Relaxed structures: K3VTe4

In K3VTe4, every K atom was replaced by Na, Rb or Cs. Each began in the structure of K3VTe4, and the atoms and the lattice relaxed within its symmetry.

K3VTe4 (I-43m), unstable to distortion according to a learned potential, relaxed in PBEsol (our DFT code):
{"group": "I-43m", "cell": {"a": 8.326}, "sites": [["K", "6b", 0, 0, 0.5], ["Te", "8c", 0.1737, 0.1737, 0.8263], ["V", "2a", 0, 0, 0]]}

K3VTe4 (I-43m), unstable to distortion according to a learned potential, relaxed in r2SCAN (our DFT code):
{"group": "I-43m", "cell": {"a": 8.478}, "sites": [["K", "6b", 0, 0, 0.5], ["Te", "8c", 0.1713, 0.1713, 0.8287], ["V", "2a", 0, 0, 0]]}

K3VTe4 (I-43m), unstable to distortion according to a learned potential, relaxed in LDA (GPAW):
{"group": "I-43m", "cell": {"a": 8.125}, "sites": [["K", "6b", 0, 0, 0.5], ["Te", "8c", 0.1762, 0.1762, 0.8238], ["V", "2a", 0, 0, 0]]}

K3VTe4 (I-43m), unstable to distortion according to a learned potential, relaxed in vdW-DF3-opt2 (Quantum ESPRESSO):
{"group": "I-43m", "cell": {"a": 8.308}, "sites": [["K", "6b", 0, 0, 0.5], ["Te", "8c", 0.1758, 0.1758, 0.8242], ["V", "2a", 0, 0, 0]]}

K3VTe4 (I-43m), unstable to distortion according to a learned potential, relaxed in r2SCAN+D3(BJ)-ATM (our DFT code):
{"group": "I-43m", "cell": {"a": 8.384}, "sites": [["K", "6b", 0, 0, 0.5], ["Te", "8c", 0.1731, 0.1731, 0.8269], ["V", "2a", 0, 0, 0]]}

K3VTe4 (I-43m), unstable to distortion according to a learned potential, relaxed in HSE03 (VASP):
{"group": "I-43m", "cell": {"a": 8.53}, "sites": [["K", "6b", 0, 0, 0.5], ["Te", "8c", 0.1691, 0.1691, 0.8309], ["V", "2a", 0, 0, 0]]}

Na3VTe4 (I-43m), relaxed in PBEsol (our DFT code):
{"group": "I-43m", "cell": {"a": 7.77}, "sites": [["Na", "6b", 0, 0, 0.5], ["Te", "8c", 0.1864, 0.1864, 0.8136], ["V", "2a", 0, 0, 0]]}

Na3VTe4 (I-43m), relaxed in r2SCAN (our DFT code):
{"group": "I-43m", "cell": {"a": 7.915}, "sites": [["Na", "6b", 0, 0, 0.5], ["Te", "8c", 0.1835, 0.1835, 0.8165], ["V", "2a", 0, 0, 0]]}

Na3VTe4 (I-43m), relaxed in LDA (GPAW):
{"group": "I-43m", "cell": {"a": 7.631}, "sites": [["Na", "6b", 0, 0, 0.5], ["Te", "8c", 0.1879, 0.1879, 0.8121], ["V", "2a", 0, 0, 0]]}

Na3VTe4 (I-43m), relaxed in vdW-DF3-opt2 (Quantum ESPRESSO):
{"group": "I-43m", "cell": {"a": 7.817}, "sites": [["Na", "6b", 0, 0, 0.5], ["Te", "8c", 0.1869, 0.1869, 0.8131], ["V", "2a", 0, 0, 0]]}

Na3VTe4 (I-43m), relaxed in r2SCAN+D3(BJ)-ATM (our DFT code):
{"group": "I-43m", "cell": {"a": 7.83}, "sites": [["Na", "6b", 0, 0, 0.5], ["Te", "8c", 0.1852, 0.1852, 0.8148], ["V", "2a", 0, 0, 0]]}

Na3VTe4 (I-43m), relaxed in HSE03 (VASP):
{"group": "I-43m", "cell": {"a": 7.914}, "sites": [["Na", "6b", 0, 0, 0.5], ["Te", "8c", 0.1823, 0.1823, 0.8177], ["V", "2a", 0, 0, 0]]}

Rb3VTe4 (I-43m), unstable to distortion according to a learned potential, relaxed in PBEsol (our DFT code):
{"group": "I-43m", "cell": {"a": 8.617}, "sites": [["Rb", "6b", 0, 0, 0.5], ["Te", "8c", 0.1676, 0.1676, 0.8324], ["V", "2a", 0, 0, 0]]}

Rb3VTe4 (I-43m), unstable to distortion according to a learned potential, relaxed in r2SCAN (our DFT code):
{"group": "I-43m", "cell": {"a": 8.781}, "sites": [["Rb", "6b", 0, 0, 0.5], ["Te", "8c", 0.1654, 0.1654, 0.8346], ["V", "2a", 0, 0, 0]]}

Rb3VTe4 (I-43m), unstable to distortion according to a learned potential, relaxed in LDA (GPAW):
{"group": "I-43m", "cell": {"a": 8.412}, "sites": [["Rb", "6b", 0, 0, 0.5], ["Te", "8c", 0.17, 0.17, 0.83], ["V", "2a", 0, 0, 0]]}

Rb3VTe4 (I-43m), unstable to distortion according to a learned potential, relaxed in vdW-DF3-opt2 (Quantum ESPRESSO):
{"group": "I-43m", "cell": {"a": 8.618}, "sites": [["Rb", "6b", 0, 0, 0.5], ["Te", "8c", 0.1694, 0.1694, 0.8306], ["V", "2a", 0, 0, 0]]}

Rb3VTe4 (I-43m), unstable to distortion according to a learned potential, relaxed in r2SCAN+D3(BJ)-ATM (our DFT code):
{"group": "I-43m", "cell": {"a": 8.685}, "sites": [["Rb", "6b", 0, 0, 0.5], ["Te", "8c", 0.167, 0.167, 0.833], ["V", "2a", 0, 0, 0]]}

Rb3VTe4 (I-43m), unstable to distortion according to a learned potential, relaxed in HSE03 (VASP):
{"group": "I-43m", "cell": {"a": 8.838}, "sites": [["Rb", "6b", 0, 0, 0.5], ["Te", "8c", 0.1631, 0.1631, 0.8369], ["V", "2a", 0, 0, 0]]}

Cs3VTe4 (I-43m), unstable to distortion according to a learned potential, relaxed in PBEsol (our DFT code):
{"group": "I-43m", "cell": {"a": 8.95}, "sites": [["Cs", "6b", 0, 0, 0.5], ["Te", "8c", 0.1609, 0.1609, 0.8391], ["V", "2a", 0, 0, 0]]}

Cs3VTe4 (I-43m), unstable to distortion according to a learned potential, relaxed in r2SCAN (our DFT code):
{"group": "I-43m", "cell": {"a": 9.149}, "sites": [["Cs", "6b", 0, 0, 0.5], ["Te", "8c", 0.1584, 0.1584, 0.8416], ["V", "2a", 0, 0, 0]]}

Cs3VTe4 (I-43m), unstable to distortion according to a learned potential, relaxed in LDA (GPAW):
{"group": "I-43m", "cell": {"a": 8.75}, "sites": [["Cs", "6b", 0, 0, 0.5], ["Te", "8c", 0.1629, 0.1629, 0.8371], ["V", "2a", 0, 0, 0]]}

Cs3VTe4 (I-43m), unstable to distortion according to a learned potential, relaxed in vdW-DF3-opt2 (Quantum ESPRESSO):
{"group": "I-43m", "cell": {"a": 8.959}, "sites": [["Cs", "6b", 0, 0, 0.5], ["Te", "8c", 0.1625, 0.1625, 0.8375], ["V", "2a", 0, 0, 0]]}

Cs3VTe4 (I-43m), unstable to distortion according to a learned potential, relaxed in r2SCAN+D3(BJ)-ATM (our DFT code):
{"group": "I-43m", "cell": {"a": 9.055}, "sites": [["Cs", "6b", 0, 0, 0.5], ["Te", "8c", 0.1599, 0.1599, 0.8401], ["V", "2a", 0, 0, 0]]}

Cs3VTe4 (I-43m), unstable to distortion according to a learned potential, relaxed in HSE03 (VASP):
{"group": "I-43m", "cell": {"a": 9.195}, "sites": [["Cs", "6b", 0, 0, 0.5], ["Te", "8c", 0.1564, 0.1564, 0.8436], ["V", "2a", 0, 0, 0]]}

Rb3VTe4 (I-43m), held on the lattice of K3VTe4, relaxed in HSE06 (our DFT code):
{"group": "I-43m", "cell": {"a": 8.522}, "sites": [["Rb", "6b", 0, 0, 0.5], ["Te", "8c", 0.1685, 0.1685, 0.8315], ["V", "2a", 0, 0, 0]]}

Rb3VTe4 (I-43m), held on the lattice of K3VTe4, relaxed in PBEsol (our DFT code):
{"group": "I-43m", "cell": {"a": 8.326}, "sites": [["Rb", "6b", 0, 0, 0.5], ["Te", "8c", 0.173, 0.173, 0.827], ["V", "2a", 0, 0, 0]]}

Rb3VTe4 (I-43m), held on the lattice of K3VTe4, relaxed in r2SCAN (our DFT code):
{"group": "I-43m", "cell": {"a": 8.479}, "sites": [["Rb", "6b", 0, 0, 0.5], ["Te", "8c", 0.1707, 0.1707, 0.8293], ["V", "2a", 0, 0, 0]]}

Rb3VTe4 (I-43m), held on the lattice of K3VTe4, relaxed in LDA (GPAW):
{"group": "I-43m", "cell": {"a": 8.124}, "sites": [["Rb", "6b", 0, 0, 0.5], ["Te", "8c", 0.1755, 0.1755, 0.8245], ["V", "2a", 0, 0, 0]]}

Rb3VTe4 (I-43m), held on the lattice of K3VTe4, relaxed in vdW-DF3-opt2 (Quantum ESPRESSO):
{"group": "I-43m", "cell": {"a": 8.308}, "sites": [["Rb", "6b", 0, 0, 0.5], ["Te", "8c", 0.1751, 0.1751, 0.8249], ["V", "2a", 0, 0, 0]]}

Rb3VTe4 (I-43m), held on the lattice of K3VTe4, relaxed in r2SCAN+D3(BJ)-ATM (our DFT code):
{"group": "I-43m", "cell": {"a": 8.384}, "sites": [["Rb", "6b", 0, 0, 0.5], ["Te", "8c", 0.1724, 0.1724, 0.8276], ["V", "2a", 0, 0, 0]]}

Rb3VTe4 (I-43m), held on the lattice of K3VTe4, relaxed in HSE03 (VASP):
{"group": "I-43m", "cell": {"a": 8.528}, "sites": [["Rb", "6b", 0, 0, 0.5], ["Te", "8c", 0.1685, 0.1685, 0.8315], ["V", "2a", 0, 0, 0]]}
